Relaxed structures: RbScS2O8

In RbScS2O8, every Rb atom was replaced by Na or Cs. Each began in the structure of RbScS2O8, and the atoms and the lattice relaxed within its symmetry.

RbScS2O8 (P-3m1), relaxed in PBEsol (VASP):
{"group": "P-3m1", "cell": {"a": 5.257, "c": 7.981}, "sites": [["O", "2d", "1/3", "2/3", 0.0961], ["O", "6i", 0.1804, 0.3607, 0.3434], ["Rb", "1a", 0, 0, 0], ["S", "2d", "1/3", "2/3", 0.2779], ["Sc", "1b", 0, 0, 0.5]]}

RbScS2O8 (P-3m1), relaxed in LDA (our DFT code):
{"group": "P-3m1", "cell": {"a": 5.202, "c": 7.6}, "sites": [["O", "2d", "1/3", "2/3", 0.078], ["O", "6i", 0.1796, 0.3592, 0.3369], ["Rb", "1a", 0, 0, 0], ["S", "2d", "1/3", "2/3", 0.2679], ["Sc", "1b", 0, 0, 0.5]]}

RbScS2O8 (P-3m1), relaxed in r2SCAN+D3(BJ)-ATM (our DFT code):
{"group": "P-3m1", "cell": {"a": 5.251, "c": 7.856}, "sites": [["O", "2d", "1/3", "2/3", 0.0901], ["O", "6i", 0.1808, 0.3615, 0.3405], ["Rb", "1a", 0, 0, 0], ["S", "2d", "1/3", "2/3", 0.274], ["Sc", "1b", 0, 0, 0.5]]}

NaScS2O8 (P-3m1), unstable to distortion according to a learned potential, relaxed in PBEsol (VASP):
{"group": "P-3m1", "cell": {"a": 5.214, "c": 6.718}, "sites": [["Na", "1a", 0, 0, 0], ["O", "2d", "1/3", "2/3", 0.0147], ["O", "6i", 0.179, 0.3581, 0.309], ["S", "2d", "1/3", "2/3", 0.2296], ["Sc", "1b", 0, 0, 0.5]]}

NaScS2O8 (P-3m1), unstable to distortion according to a learned potential, relaxed in LDA (our DFT code):
{"group": "P-3m1", "cell": {"a": 5.156, "c": 6.424}, "sites": [["Na", "1a", 0, 0, 0], ["O", "2d", "1/3", "2/3", 0.9946], ["O", "6i", 0.1782, 0.3563, 0.3015], ["S", "2d", "1/3", "2/3", 0.2184], ["Sc", "1b", 0, 0, 0.5]]}

CsScS2O8 (P-3m1), relaxed in PBEsol (VASP):
{"group": "P-3m1", "cell": {"a": 5.28, "c": 8.413}, "sites": [["Cs", "1a", 0, 0, 0], ["O", "2d", "1/3", "2/3", 0.1186], ["O", "6i", 0.181, 0.3619, 0.353], ["S", "2d", "1/3", "2/3", 0.2914], ["Sc", "1b", 0, 0, 0.5]]}

CsScS2O8 (P-3m1), relaxed in LDA (our DFT code):
{"group": "P-3m1", "cell": {"a": 5.228, "c": 8.088}, "sites": [["Cs", "1a", 0, 0, 0], ["O", "2d", "1/3", "2/3", 0.1057], ["O", "6i", 0.1802, 0.3605, 0.3487], ["S", "2d", "1/3", "2/3", 0.2845], ["Sc", "1b", 0, 0, 0.5]]}

CsScS2O8 (P-3m1), relaxed in r2SCAN+D3(BJ)-ATM (our DFT code):
{"group": "P-3m1", "cell": {"a": 5.277, "c": 8.389}, "sites": [["Cs", "1a", 0, 0, 0], ["O", "2d", "1/3", "2/3", 0.1183], ["O", "6i", 0.1814, 0.3629, 0.3525], ["S", "2d", "1/3", "2/3", 0.2909], ["Sc", "1b", 0, 0, 0.5]]}

CsScS2O8 (P-3m1), held on the lattice of RbScS2O8, relaxed in r2SCAN (our DFT code):
{"group": "P-3m1", "cell": {"a": 5.261, "c": 7.983}, "sites": [["Cs", "1a", 0, 0, 0], ["O", "2d", "1/3", "2/3", 0.0999], ["O", "6i", 0.1813, 0.3626, 0.346], ["S", "2d", "1/3", "2/3", 0.2808], ["Sc", "1b", 0, 0, 0.5]]}

CsScS2O8 (P-3m1), held on the lattice of RbScS2O8, relaxed in PBEsol (VASP):
{"group": "P-3m1", "cell": {"a": 5.257, "c": 7.981}, "sites": [["Cs", "1a", 0, 0, 0], ["O", "2d", "1/3", "2/3", 0.0987], ["O", "6i", 0.1807, 0.3613, 0.3458], ["S", "2d", "1/3", "2/3", 0.2804], ["Sc", "1b", 0, 0, 0.5]]}

CsScS2O8 (P-3m1), held on the lattice of RbScS2O8, relaxed in LDA (our DFT code):
{"group": "P-3m1", "cell": {"a": 5.202, "c": 7.601}, "sites": [["Cs", "1a", 0, 0, 0], ["O", "2d", "1/3", "2/3", 0.0819], ["O", "6i", 0.1801, 0.3602, 0.3407], ["S", "2d", "1/3", "2/3", 0.2716], ["Sc", "1b", 0, 0, 0.5]]}
